RbK3Br4F4 (Amm2)

This crystal was modelled from KBrF (I4/mmm; itself a constructed crystal) by replacing 25% of the K by Rb in an ordered pattern.

Structure relaxed by r2SCAN in a DFT program. Relaxed separately: the hybrid HSE06 and PBEsol.

Computing times, on virtual CPUs of a shared AMD EPYC server
Method | k-points | One run
r2SCAN | 4×5×4 | 94 s on 1 CPU
PBEsol | 4×5×4 | 50 s on 1 CPU
DD-RSH-CAM+SOC | 3×3×3 | 4.3 min on 4 CPUs
HSE06 | 3×3×3 | 56 s on 2 CPUs
One run is the wall time to compute the 12-atom cell from scratch, at fixed geometry with those k-points, plus any analysis of its bands, orbitals and charges, which differs between methods. One run of DD-RSH-CAM+SOC leaves out the run for its permittivity. Semilocal runs correct the energies, forces and stresses of HSE06 for a coarse k-mesh, and a single run's time leaves them out.

The formation energy's elemental references include the Br2 molecule. The HSE06 k-mesh is coarse, which can put its gap about 0.05 eV off.

Property | Method and value
Band gap (eV) | r2SCAN gives 2.33, HSE06 gives 3.41, PBEsol gives 2.02
Formation energy (eV/atom) | r2SCAN gives −2.017, HSE06 gives −1.874, PBEsol gives −1.888
Volume per atom (Å³) | r2SCAN gives 24.63, HSE06 gives 25.50, PBEsol gives 24.25
Mean static permittivity | r2SCAN gives 7.9, PBEsol gives 8.7

In r2SCAN the gap is indirect; the valence edge is mainly Br p; the conduction edge is mainly Br p. The hybrid DD-RSH-CAM+SOC in a DFT program disagrees on the band gap, giving 5.41 eV.

At 0 K, r2SCAN finds no imaginary vibration at the zone centre, though the machine-learned potential SevenNet-0 finds almost no stiffness against one strain. Its r2SCAN energy of mixing from KBrF and RbBrF in the I4/mmm structure is +4 meV/atom.

The crystal is orthorhombic (Amm2). Its primitive cell in POSCAR format:
RbK3Br4F4
1.0
3.8982 3.8982 0
3.8974 -3.8974 0
-1.9491 -1.9491 -9.7253
F Rb K Br
4 1 3 4
Direct
0.6855 0 0.371
0.1896 0.5 0.3793
0.8101 0.5 0.6203
0.3079 0 0.6158
0.8272 0 0.6545
0.3236 0.5 0.6471
0.6765 0.5 0.353
0.1753 0 0.3507
0.5609 0 0.1218
0.0631 0.5 0.1263
0.9412 0.5 0.8825
0.4389 0 0.8778